Relaxed structures from a DFT study of these cases:
- a Si dangling bond (backed by two Ge and one O) with P in place of the Si near the interface of HfO2/SiO2 on Si0.75Ge0.25(001) strained to Si
- a Si dangling bond (backed by two Ge and one O) near the interface of HfO2/SiO2 on Si0.75Ge0.25(001) strained to Si

They can include metastable forms and reference structures, such as a clean host or a free molecule. Learned potentials proposed many of the starting structures, and made any amorphous part.

A periodic cell (Ge22H3Hf33O130PSi99, charge -2), relaxed in r2SCAN:
288
Lattice="10.8885 0 0 0 10.8885 0 1.0626 -0.3853 38.1647" pbc="T T T"
O 2.855 2.742 0.082
O 8.292 8.144 0.135
Si 4.046 3.856 0.244
Si 9.464 9.275 0.223
P 4.154 9.46 0.16
Si 1.623 1.702 0.341
Si 2.03 7.102 0.331
Si 7.168 7.005 0.421
Si 7.504 1.806 0.508
Si 9.143 3.565 0.515
Si 0.242 8.142 1.51
Si 5.677 2.773 1.62
Si 3.066 5.51 1.65
Ge 5.52 8.214 1.638
Ge 2.869 10.869 1.559
Si 8.507 0.056 1.652
Ge 8.28 5.397 1.743
Ge 0.081 2.724 1.771
Si 4.304 1.359 2.944
Ge 1.551 4.206 3.004
Si 9.803 6.782 2.964
Si 1.515 9.504 2.996
Ge 7 9.619 2.977
Si 4.319 6.804 3.135
Si 9.765 1.285 3.193
Si 6.907 4.089 3.151
Ge 8.391 8.148 4.343
Si 5.609 0.042 4.39
Ge 2.928 2.719 4.352
Si 8.342 2.708 4.426
Si 0.19 5.501 4.436
Si 2.898 8.186 4.391
Si 5.643 5.477 4.518
Si 0.26 10.837 4.473
Si 1.585 1.357 5.811
Si 6.974 1.366 5.764
Si 4.256 4.096 5.782
Si 9.726 4.09 5.785
Si 1.552 6.84 5.768
Si 7.035 6.823 5.832
Si 4.277 9.545 5.779
Si 9.737 9.511 5.773
Ge 8.354 -0.005 7.13
Ge 5.605 2.711 7.143
Si 2.96 0.041 7.166
Si 0.204 2.723 7.15
Ge 2.9 5.468 7.155
Si 8.405 5.471 7.166
Ge 11.056 8.139 7.17
Si 5.651 8.185 7.16
Si 9.736 1.358 8.518
Si 1.535 4.095 8.544
Ge 6.993 4.118 8.538
Si 4.315 6.805 8.537
Ge 1.563 9.561 8.541
Si 4.29 1.362 8.588
Si 9.718 6.788 8.601
Si 7.001 9.528 8.556
Si 5.686 0.019 9.921
Si 11.029 -0.002 9.899
Ge 8.356 2.686 9.935
Si 2.945 2.786 9.89
Si 11.09 5.438 9.937
Si 5.624 5.465 9.933
Ge 2.962 8.158 9.942
Si 8.357 8.177 9.931
Si 1.548 1.386 11.122
Si 4.307 4.107 11.349
Si 9.699 4.102 11.274
Si 1.557 6.792 11.319
Si 6.98 6.821 11.277
Si 4.374 9.547 11.278
Si 9.691 9.54 11.342
Si 6.999 1.327 11.387
Ge 2.955 0.093 12.488
Ge 11.051 2.646 12.53
Si 5.657 2.719 12.741
Si 2.975 5.524 12.69
Ge 8.331 5.463 12.671
Ge 5.676 8.177 12.737
Si 11.091 8.171 12.662
Si 8.335 -0.034 12.784
Ge 1.561 4.058 13.871
Si 1.64 9.585 13.862
Si 4.283 1.318 14.057
Si 9.767 1.305 14.056
Si 6.981 4.09 14.142
Si 9.741 6.833 14.06
Si 4.233 6.899 14.18
Ge 7.035 9.509 14.337
Si 2.64 2.487 15.213
Si 10.912 5.197 15.211
Si 0.545 0.165 15.285
Si 8.708 2.96 15.3
Si 3.256 8.762 15.335
Si 5.841 5.743 15.431
Si 5.049 10.406 15.376
Si 8.254 7.816 15.608
O 1.567 1.364 15.739
O 9.813 4.089 15.799
O 7.062 6.735 15.886
H 0.787 5.808 16.322
O 8.165 2.191 16.647
O 3.07 3.279 16.571
O 11.188 10.241 16.704
H 5.29 -0.051 16.785
O 2.476 8.644 16.818
O 5.131 5.38 16.862
O 8.902 8.05 17.114
Si 1.277 9.355 17.67
Si 2.599 3.356 18.112
O 6.474 3.523 18.078
Si 7.864 2.694 18.15
O 1.073 3.951 18.235
O 10.042 5.89 18.168
Si 5.317 4.635 18.27
Si 9.792 7.481 18.35
O 11.222 8.239 18.373
O 2.692 1.883 18.748
O 9.231 3.444 18.651
O 3.827 4.204 18.787
Si 10.507 4.465 18.805
O 1.958 10.249 18.842
O 7.472 1.464 19.102
O 5.942 5.562 19.448
Si 2.075 0.739 19.691
O 9.012 7.72 19.786
O 0.574 1.263 20.058
O 6.676 10.045 20.129
Si 7.544 0.519 20.397
O 10.727 4.705 20.381
O 9.14 0.228 20.587
O 2.933 0.558 21.043
Si 6.387 5.168 20.959
Si 10.391 1.012 21.215
O 7.831 4.508 21.23
Si 9.201 7.968 21.381
Hf 6 8.777 21.462
O 5.284 4.138 21.595
O 6.385 6.636 21.67
O 10.373 8.927 21.746
O 7.093 1.188 21.788
O 3.253 5.733 21.839
Hf 9.717 4.442 21.989
O 4.144 8.207 22.017
O 10.027 2.396 22.056
O 9.323 6.557 22.235
O 7.861 8.548 22.206
O 2.852 3.124 22.33
O 1.549 7.672 22.316
Si 3.894 4.341 22.363
O 11.031 0.257 22.501
Si 3.017 7.168 22.531
O 5.421 10.24 22.724
Hf 3.157 1.023 22.965
O 11.287 4.791 23.307
Hf 0.695 9.216 23.285
O 2.586 9.934 23.438
Hf 7.58 6.622 23.492
Hf 6.603 0.828 23.684
O 4.939 1.944 23.708
O 1.576 1.796 23.894
O 3.849 4.568 24.024
O 6.462 4.996 23.983
Hf 10.431 1.522 24.122
O 8.853 4.853 24.111
O 8.41 1.976 24.158
O 3.35 7.192 24.204
O 5.88 7.603 24.193
Hf 1.845 3.803 24.341
Hf 4.438 9.191 24.288
O 11.458 7.815 24.82
Hf 10.428 6.017 24.891
O 8.728 7.444 24.941
O 10.639 10.586 24.9
Hf 5.036 5.918 25.15
O 6.207 10.135 25.056
O 3.71 0.33 25.19
Hf 7.487 3.59 25.171
O 10.989 3.061 25.422
O 1.378 5.471 25.622
O 6.577 1.666 25.695
Hf 4.517 2.196 25.831
O 2.691 3.011 26.085
O 5.582 4.014 26.111
Hf 2.148 7.309 26.177
O 3.711 8.757 26.189
O 6.694 6.277 26.48
O 3.753 6.019 26.675
O 8.588 9.774 26.682
O 9.794 5.995 26.768
Hf 6.773 -0.244 26.921
Hf 8.292 7.597 26.937
O 1.448 0.769 27.021
O 1.273 9.113 27.029
Hf 10.507 10.408 26.953
Hf 3.026 10.475 27.05
O 7.993 3.757 27.059
O 9.92 1.446 27.196
Hf 0.935 2.708 27.322
O 4.714 0.894 27.498
O 6.511 8.794 27.722
Hf 6.503 4.917 28.046
O 1.932 6.896 28.234
O 9.97 7.953 28.173
O 7.268 1.133 28.35
O 10.381 3.913 28.364
Hf 8.867 2.492 28.529
O 2.224 3.797 28.494
O 4.882 3.718 28.658
Hf 3.384 5.466 28.664
O 8.022 6.171 28.704
Hf 9.953 5.856 28.901
O 5.223 6.402 29.008
O 2.758 9.719 29.024
O 10.613 10.333 29.04
Hf 0.831 8.511 29.137
Hf 5.585 1.888 29.328
O 0.917 1.869 29.516
Hf 5.769 8.33 29.544
O 7.291 3.471 29.553
O 5.407 10.484 29.804
O 3.721 1.508 30.038
O 11.054 6.941 30.276
O 9.269 1.879 30.429
Hf 2.353 2.972 30.364
O 7.383 8.204 30.531
O 2.89 5.123 30.552
Hf 10.893 0.491 30.744
Hf 3.604 10.364 30.667
O 9.534 4.659 30.907
O 4.402 8.474 31.046
O 0.913 9.36 31.051
O 5.845 2.506 31.388
Hf 7.918 3.24 31.543
O 1.946 0.858 31.755
O 1.052 3.682 31.824
Si 10.571 4.496 32.126
Si 7.709 8.405 32.099
O 3.502 3.382 32.23
O 7.066 4.929 32.224
Hf 11.162 7.867 32.306
O 9.876 0.098 32.438
O 2.388 7.212 32.422
O 9.168 7.844 32.368
O 7.459 9.953 32.469
Hf 2.508 5.183 32.629
Si 4.834 2.601 32.669
O 7.799 1.707 32.783
O 11.231 5.81 32.786
O 3.208 9.839 32.849
O 6.498 7.59 32.915
O 4.261 1.116 33.034
Si 8.402 0.249 33.083
Si 2.747 0.476 33.143
O 4.722 5.945 33.098
Hf 4.053 7.955 33.113
O 9.755 3.583 33.23
Si 6.372 5.935 33.246
O 5.436 3.316 34.007
O 11.188 8.718 34.098
O 1.92 0.779 34.458
O 2.451 5.206 34.592
O 8.257 0.061 34.703
O 7.186 5.83 34.655
Si 9.974 3.425 34.894
O 3.413 7.627 34.968
O 11.505 2.875 35.223
O 8.78 2.494 35.417
O 9.629 4.904 35.434
O 9.256 7.457 35.396
O 3.481 2.537 35.476
Si 5.109 2.791 35.539
Si 10.751 8.132 35.532
Si 1.954 1.947 35.597
Si 8.48 6.053 35.629
Si 2.449 6.463 35.611
Si 7.798 1.226 35.727
O 6.188 1.558 35.659
O 11.82 6.97 35.879
O 5.436 3.78 36.792
O 10.803 9.199 36.783
O 1.873 1.241 37.048
O 2.884 5.924 37.079
O 7.853 5.988 37.12
O 8.121 0.762 37.224
H 10.694 3.613 37.355
O 4.058 7.96 37.998

A periodic cell (Ge22H3Hf33O130PSi99, charge +2), relaxed in r2SCAN:
288
Lattice="10.8885 0 0 0 10.8885 0 1.0626 -0.3853 38.1647" pbc="T T T"
O 2.861 2.745 0.136
P 4.153 9.459 0.109
Si 4.052 3.859 0.201
O 8.299 8.154 0.188
Si 9.47 9.281 0.177
Si 1.619 1.71 0.303
Si 2.033 7.089 0.277
Si 7.515 1.812 0.448
Si 7.176 7.003 0.377
Si 9.163 3.582 0.457
Ge 2.881 -0.016 1.535
Si 0.254 8.149 1.489
Si 8.514 0.067 1.632
Si 5.695 2.78 1.602
Si 3.07 5.509 1.635
Ge 5.525 8.228 1.612
Ge 8.297 5.393 1.72
Ge 0.076 2.736 1.756
Si 4.312 1.366 2.904
Si 9.812 6.788 2.923
Ge 7.006 9.627 2.934
Ge 1.554 4.208 2.966
Si 1.523 9.513 2.966
Si 6.921 4.095 3.126
Si 4.323 6.814 3.1
Si 9.763 1.299 3.17
Ge 2.937 2.728 4.345
Ge 8.397 8.161 4.33
Si 5.616 0.045 4.383
Si 8.346 2.72 4.433
Si 0.192 5.501 4.429
Si 2.905 8.198 4.382
Si 0.261 -0.042 4.464
Si 5.65 5.48 4.504
Si 6.979 1.368 5.748
Si 1.56 6.843 5.745
Si 1.589 1.368 5.791
Si 4.261 4.103 5.763
Si 9.732 4.097 5.777
Si 7.04 6.834 5.808
Si 4.283 9.55 5.762
Si 9.739 9.518 5.752
Ge 8.355 -0.004 7.146
Si 2.964 0.043 7.169
Si 0.212 2.733 7.162
Ge 5.61 2.718 7.155
Ge 2.904 5.47 7.168
Si 8.405 5.476 7.173
Ge 11.061 8.146 7.175
Si 5.658 8.197 7.167
Si 9.736 1.369 8.517
Ge 6.997 4.123 8.536
Si 4.318 6.817 8.533
Ge 1.566 9.566 8.533
Si 4.288 1.37 8.586
Si 1.541 4.099 8.552
Si 9.717 6.799 8.598
Si 7.005 9.532 8.563
Si 5.687 0.027 9.944
Si 11.031 -0.002 9.926
Si 2.945 2.789 9.916
Ge 8.356 2.695 9.967
Si 11.093 5.447 9.957
Si 5.628 5.467 9.963
Ge 2.958 8.171 9.964
Si 8.356 8.18 9.956
Si 1.551 1.387 11.136
Si 9.7 4.113 11.286
Si 1.558 6.804 11.329
Si 6.982 6.826 11.295
Si 4.372 9.552 11.287
Si 6.995 1.338 11.406
Si 4.305 4.108 11.368
Si 9.689 9.539 11.36
Ge 2.95 0.096 12.539
Ge 11.055 2.651 12.576
Si 2.97 5.53 12.718
Ge 8.326 5.463 12.728
Si 11.089 8.172 12.696
Si 8.329 -0.033 12.815
Si 5.657 2.728 12.783
Ge 5.68 8.186 12.777
Ge 1.555 4.076 13.896
Si 1.637 9.58 13.887
Si 4.282 1.325 14.091
Si 9.761 1.306 14.075
Si 9.742 6.84 14.091
Si 6.976 4.09 14.184
Si 4.224 6.908 14.196
Ge 7.029 9.52 14.367
Si 0.536 0.159 15.33
Si 2.628 2.503 15.261
Si 10.919 5.208 15.272
Si 8.706 2.949 15.359
Si 3.244 8.763 15.385
Si 5.051 10.421 15.431
Si 5.824 5.75 15.484
O 1.554 1.369 15.732
Si 8.255 7.822 15.66
O 9.815 4.087 15.792
O 7.058 6.742 15.872
H 0.807 5.819 16.366
O 3.052 3.307 16.589
O 8.175 2.163 16.675
O 11.183 10.219 16.715
H 5.305 -0.035 16.833
O 2.459 8.63 16.834
O 5.09 5.419 16.887
O 8.9 8.062 17.135
Si 1.266 9.344 17.716
O 6.474 3.557 17.989
Si 2.583 3.369 18.15
O 10.024 5.888 18.145
Si 7.844 2.707 18.181
O 1.059 3.966 18.229
Si 5.312 4.643 18.294
Si 9.779 7.471 18.392
O 11.213 8.223 18.387
O 9.221 3.453 18.641
O 2.675 1.879 18.732
O 3.825 4.203 18.8
Si 10.494 4.476 18.829
O 1.961 10.256 18.84
O 7.403 1.506 19.132
O 5.961 5.56 19.448
Si 2.064 0.748 19.704
O 8.989 7.716 19.798
O 0.561 1.267 20.047
O 6.657 10.06 20.135
Si 7.517 0.535 20.418
O 10.722 4.733 20.386
O 9.12 0.264 20.562
O 2.933 0.558 21.037
Si 6.393 5.181 20.975
Si 10.376 1.026 21.212
O 7.835 4.514 21.22
Si 9.192 7.985 21.398
Hf 5.993 8.798 21.487
O 5.284 4.149 21.587
O 6.393 6.658 21.663
O 10.375 8.944 21.715
O 7.076 1.197 21.81
O 3.25 5.743 21.815
O 10.022 2.412 22.049
Hf 9.71 4.454 22.009
O 4.142 8.216 22.021
O 9.316 6.573 22.241
O 7.859 8.575 22.221
O 2.857 3.125 22.318
Si 3.889 4.353 22.349
O 1.546 7.683 22.3
O 11.019 0.267 22.491
Si 3.01 7.172 22.521
O 5.375 10.277 22.737
Hf 3.154 1.022 22.959
O 11.293 4.806 23.3
Hf 0.689 9.22 23.275
O 2.576 9.942 23.442
Hf 7.579 6.637 23.503
Hf 6.576 0.839 23.703
O 4.905 1.955 23.747
O 1.584 1.8 23.883
O 3.837 4.59 24.005
O 6.469 5.004 23.971
Hf 10.43 1.526 24.119
O 8.859 4.854 24.102
O 8.405 1.974 24.161
O 3.344 7.198 24.197
O 5.874 7.613 24.189
Hf 1.844 3.816 24.329
Hf 4.428 9.186 24.288
O 11.461 7.815 24.81
Hf 10.43 6.02 24.893
O 8.734 7.445 24.947
O 10.635 10.588 24.888
Hf 5.034 5.915 25.137
O 6.214 10.136 25.05
O 3.709 0.328 25.205
Hf 7.498 3.597 25.167
O 10.996 3.065 25.41
O 1.379 5.467 25.623
O 6.58 1.66 25.707
Hf 4.54 2.194 25.881
O 2.712 2.999 26.053
O 5.584 4.004 26.082
Hf 2.151 7.306 26.163
O 3.711 8.762 26.186
O 6.698 6.26 26.472
O 3.757 6.014 26.663
O 8.599 9.757 26.678
O 9.787 5.98 26.766
Hf 6.815 -0.261 26.915
Hf 8.295 7.575 26.941
Hf 10.517 10.409 26.94
O 1.449 0.766 27.005
O 1.273 9.107 27.02
O 7.992 3.744 27.06
Hf 3.013 10.465 27.054
O 9.919 1.443 27.181
Hf 0.933 2.705 27.307
O 4.683 0.877 27.507
O 6.496 8.794 27.71
Hf 6.504 4.904 28.041
O 1.932 6.886 28.224
O 9.969 7.928 28.178
O 7.261 1.116 28.347
O 10.384 3.898 28.361
Hf 8.87 2.48 28.525
O 2.237 3.776 28.476
O 4.899 3.649 28.602
Hf 3.371 5.459 28.642
O 8.018 6.155 28.703
Hf 9.95 5.841 28.901
O 5.218 6.371 29.002
O 2.763 9.702 29.012
O 10.614 10.32 29.027
Hf 0.829 8.499 29.125
Hf 5.592 1.865 29.349
O 0.918 1.854 29.507
Hf 5.768 8.308 29.537
O 7.291 3.453 29.555
O 5.4 10.458 29.803
O 3.727 1.49 30.058
O 11.06 6.927 30.277
O 9.266 1.864 30.428
Hf 2.353 2.953 30.352
O 2.898 5.103 30.537
O 7.385 8.189 30.52
Hf 10.893 0.476 30.732
Hf 3.598 10.342 30.659
O 9.532 4.646 30.902
O 4.4 8.449 31.041
O 0.924 9.35 31.037
O 5.853 2.478 31.393
Hf 7.924 3.224 31.535
O 1.944 0.847 31.759
O 1.056 3.675 31.814
Si 10.576 4.489 32.113
Si 7.708 8.397 32.087
O 3.503 3.371 32.226
O 7.07 4.91 32.224
Hf 11.158 7.852 32.272
O 9.88 0.076 32.432
O 2.389 7.201 32.417
O 9.167 7.84 32.375
O 7.452 9.945 32.459
Hf 2.511 5.174 32.6
Si 4.831 2.586 32.659
O 7.81 1.703 32.805
O 11.229 5.8 32.784
O 6.496 7.579 32.904
O 3.217 9.828 32.851
Si 8.405 0.233 33.064
Si 2.749 0.463 33.137
O 4.258 1.116 33.069
O 4.719 5.93 33.096
Hf 4.059 7.944 33.089
O 9.764 3.572 33.224
Si 6.368 5.926 33.226
O 5.437 3.311 33.998
O 11.213 8.697 34.086
O 1.925 0.765 34.463
O 2.435 5.182 34.583
O 7.184 5.824 34.648
O 8.263 0.039 34.696
Si 9.977 3.416 34.87
O 3.422 7.614 34.972
O 11.503 2.871 35.239
O 8.798 2.483 35.44
O 9.631 4.888 35.442
O 9.268 7.448 35.415
O 3.485 2.53 35.514
Si 5.111 2.78 35.508
Si 10.768 8.114 35.502
Si 1.954 1.947 35.57
Si 8.486 6.042 35.591
Si 2.451 6.449 35.573
Si 7.803 1.217 35.688
O 6.194 1.558 35.676
O 11.837 6.973 35.924
O 5.437 3.776 36.78
O 10.8 9.2 36.764
O 1.863 1.25 37.047
O 2.898 5.897 37.059
O 7.859 5.985 37.105
O 8.116 0.745 37.208
H 10.759 3.665 37.333
O 4.066 7.956 38.001

A periodic cell (Ge22H3Hf33O130PSi99), relaxed in HSE06:
288
Lattice="10.8885 0 0 0 10.8885 0 1.0626 -0.3853 38.1647" pbc="T T T"
O 2.856 2.73 0.119
Si 4.046 3.842 0.243
O 8.29 8.147 0.171
Si 9.465 9.268 0.219
P 4.141 9.456 0.156
Si 1.624 1.691 0.338
Si 2.028 7.097 0.32
Si 7.164 7.007 0.413
Si 7.5 1.801 0.502
Si 9.136 3.563 0.508
Si 0.241 8.137 1.509
Si 8.506 0.049 1.647
Si 5.676 2.766 1.627
Si 3.065 5.501 1.641
Ge 5.511 8.218 1.63
Ge 2.872 10.862 1.56
Ge 8.277 5.394 1.739
Ge 0.073 2.72 1.764
Si 4.301 1.354 2.942
Ge 1.544 4.202 2.988
Si 9.801 6.781 2.958
Si 1.51 9.502 2.991
Ge 6.995 9.617 2.964
Si 6.907 4.087 3.147
Si 4.314 6.799 3.123
Si 9.758 1.285 3.186
Ge 2.921 2.723 4.343
Ge 8.386 8.152 4.333
Si 5.608 0.036 4.388
Si 8.339 2.709 4.431
Si 0.188 5.495 4.43
Si 2.895 8.184 4.387
Si 5.642 5.47 4.518
Si 0.25 10.837 4.476
Si 1.581 1.363 5.802
Si 6.97 1.363 5.757
Si 4.246 4.095 5.776
Si 9.726 4.089 5.78
Si 1.549 6.837 5.758
Si 7.034 6.826 5.823
Si 4.275 9.54 5.772
Si 9.725 9.511 5.766
Ge 8.348 -0.004 7.134
Ge 5.6 2.712 7.141
Si 2.958 0.038 7.163
Si 0.202 2.726 7.156
Ge 2.894 5.468 7.157
Si 8.401 5.468 7.167
Ge 11.051 8.138 7.165
Si 5.649 8.188 7.163
Si 9.729 1.364 8.52
Si 1.532 4.096 8.546
Ge 6.988 4.116 8.535
Si 4.307 6.811 8.536
Ge 1.557 9.561 8.533
Si 4.282 1.365 8.584
Si 9.711 6.791 8.599
Si 6.998 9.53 8.558
Si 5.681 0.022 9.927
Si 11.026 -0.004 9.903
Ge 8.348 2.693 9.941
Si 2.938 2.787 9.896
Si 11.086 5.44 9.944
Si 5.62 5.463 9.936
Ge 2.952 8.169 9.945
Si 8.349 8.178 9.937
Si 1.542 1.389 11.122
Si 4.299 4.109 11.348
Si 9.692 4.108 11.277
Si 1.552 6.8 11.319
Si 6.972 6.824 11.276
Si 9.685 9.538 11.343
Si 4.364 9.555 11.279
Si 6.99 1.336 11.39
Ge 2.949 0.101 12.497
Ge 11.045 2.65 12.536
Si 2.971 5.532 12.693
Ge 8.321 5.471 12.68
Ge 5.673 8.183 12.741
Si 11.085 8.174 12.669
Si 8.327 -0.032 12.787
Si 5.648 2.726 12.751
Ge 1.555 4.068 13.869
Si 1.635 9.587 13.862
Si 4.277 1.325 14.065
Si 9.756 1.31 14.056
Si 6.972 4.097 14.145
Si 9.73 6.845 14.064
Si 4.229 6.904 14.181
Ge 7.027 9.514 14.338
Si 2.629 2.497 15.219
Si 10.901 5.203 15.212
Si 0.538 0.169 15.283
Si 8.694 2.961 15.305
Si 3.25 8.765 15.337
Si 5.836 5.751 15.44
Si 5.045 10.409 15.381
Si 8.246 7.825 15.62
O 1.557 1.37 15.714
O 9.797 4.096 15.768
O 7.058 6.743 15.872
H 0.771 5.808 16.325
O 8.158 2.197 16.646
O 3.047 3.292 16.569
O 11.188 10.244 16.691
H 5.282 -0.053 16.79
O 2.472 8.653 16.81
O 5.125 5.392 16.862
O 8.895 8.063 17.115
Si 1.274 9.365 17.664
Si 7.857 2.711 18.149
Si 2.582 3.377 18.112
O 6.466 3.533 18.058
O 1.064 3.98 18.229
O 10.04 5.913 18.165
Si 5.311 4.64 18.27
Si 9.789 7.5 18.355
O 11.218 8.253 18.361
O 9.22 3.474 18.627
O 2.663 1.904 18.741
O 3.821 4.212 18.775
Si 10.498 4.487 18.802
O 1.958 10.266 18.822
O 7.471 1.491 19.109
O 5.94 5.562 19.445
Si 2.053 0.753 19.674
O 9.019 7.748 19.788
O 11.437 1.254 20.045
O 6.657 10.074 20.13
Si 7.524 0.545 20.404
O 10.708 4.712 20.375
O 9.115 0.249 20.613
O 2.915 0.576 21.022
Si 6.373 5.184 20.961
Si 10.38 1.023 21.217
O 7.813 4.53 21.245
Si 9.192 7.983 21.385
Hf 5.991 8.794 21.453
O 5.267 4.163 21.595
O 6.368 6.657 21.66
O 7.056 1.212 21.788
O 3.239 5.762 21.832
O 10.351 8.941 21.779
Hf 9.703 4.458 21.987
O 4.148 8.229 22.043
O 10.026 2.408 22.058
O 9.308 6.569 22.227
O 7.844 8.554 22.197
O 2.844 3.15 22.331
O 1.553 7.708 22.313
Si 3.878 4.372 22.356
O 11.037 0.276 22.497
Si 3.011 7.191 22.534
O 5.411 10.256 22.735
Hf 3.127 1.037 22.931
O 11.269 4.803 23.31
Hf 0.694 9.236 23.293
O 2.591 9.961 23.443
Hf 7.569 6.633 23.485
Hf 6.572 0.849 23.68
O 4.882 1.935 23.73
O 1.579 1.821 23.88
O 3.833 4.602 24.01
O 6.462 5.008 23.987
Hf 10.431 1.544 24.112
O 8.847 4.864 24.106
O 8.4 1.983 24.161
O 3.344 7.212 24.206
O 5.874 7.606 24.207
Hf 1.836 3.831 24.337
Hf 4.44 9.195 24.287
O 11.456 7.829 24.822
Hf 10.418 6.033 24.889
O 8.721 7.437 24.942
O 10.636 10.613 24.896
O 6.216 10.156 25.051
O 3.707 0.33 25.228
Hf 7.491 3.607 25.176
Hf 5.035 5.917 25.153
O 10.999 3.064 25.421
O 1.369 5.484 25.614
O 6.567 1.678 25.683
Hf 4.53 2.187 25.865
O 2.707 3.007 26.052
O 5.577 4.007 26.093
Hf 2.151 7.315 26.172
O 3.703 8.773 26.185
O 6.693 6.267 26.49
O 3.748 6.025 26.671
O 8.606 9.765 26.68
O 9.783 5.996 26.766
Hf 6.824 -0.245 26.912
Hf 8.298 7.578 26.942
O 1.455 0.772 27.019
O 1.277 9.119 27.034
Hf 10.525 10.426 26.951
O 7.98 3.752 27.07
Hf 3.017 10.469 27.071
O 9.927 1.454 27.204
Hf 0.935 2.71 27.323
O 4.688 0.899 27.507
O 6.502 8.823 27.719
Hf 6.507 4.917 28.059
O 1.937 6.898 28.228
O 9.972 7.93 28.182
O 7.257 1.139 28.338
O 10.382 3.912 28.362
Hf 8.87 2.496 28.539
O 2.239 3.784 28.482
O 4.906 3.682 28.633
Hf 3.376 5.467 28.657
O 8.023 6.171 28.706
Hf 9.955 5.856 28.908
O 5.215 6.398 29.006
O 2.769 9.715 29.033
O 10.62 10.325 29.029
Hf 0.829 8.508 29.138
Hf 5.593 1.88 29.362
O 0.919 1.868 29.52
Hf 5.77 8.334 29.55
O 7.297 3.462 29.57
O 5.404 10.485 29.807
O 3.729 1.508 30.058
O 11.063 6.934 30.274
O 9.264 1.865 30.427
Hf 2.354 2.969 30.366
O 2.891 5.104 30.54
O 7.382 8.214 30.532
Hf 10.892 0.482 30.742
Hf 3.609 10.366 30.68
O 9.546 4.64 30.923
O 0.902 9.354 31.045
O 4.415 8.482 31.053
O 5.856 2.488 31.406
Hf 7.93 3.234 31.559
O 1.946 0.845 31.759
O 1.068 3.681 31.833
Si 10.587 4.488 32.137
Si 7.718 8.405 32.098
O 3.515 3.386 32.223
O 7.072 4.916 32.242
Hf 11.165 7.859 32.305
O 9.883 0.093 32.437
O 2.404 7.21 32.421
O 9.176 7.844 32.358
O 7.47 9.949 32.478
Hf 2.522 5.185 32.626
Si 4.832 2.594 32.675
O 7.82 1.702 32.795
O 11.247 5.806 32.781
O 6.513 7.585 32.911
O 3.215 9.838 32.852
O 4.251 1.116 33.039
Si 8.415 0.242 33.087
Si 2.744 0.47 33.147
O 4.737 5.951 33.105
Hf 4.065 7.954 33.117
O 9.781 3.579 33.248
Si 6.384 5.937 33.25
O 5.428 3.303 34.016
O 11.191 8.702 34.101
O 1.92 0.776 34.462
O 2.458 5.212 34.589
O 8.269 0.053 34.707
O 7.195 5.836 34.66
Si 9.988 3.417 34.906
O 3.428 7.629 34.973
O 11.515 2.869 35.251
O 8.802 2.479 35.43
O 9.273 7.443 35.413
O 3.488 2.515 35.499
Si 5.112 2.772 35.54
O 9.627 4.889 35.453
Si 10.763 8.122 35.534
Si 1.959 1.935 35.603
Si 8.488 6.046 35.629
Si 2.463 6.466 35.604
Si 7.809 1.22 35.721
O 6.201 1.552 35.662
O 11.841 6.977 35.896
O 5.437 3.753 36.803
O 10.804 9.188 36.79
O 1.881 1.224 37.054
O 2.896 5.923 37.076
O 7.855 5.992 37.121
O 8.119 0.765 37.228
H 10.688 3.609 37.352
O 4.049 7.964 38.018
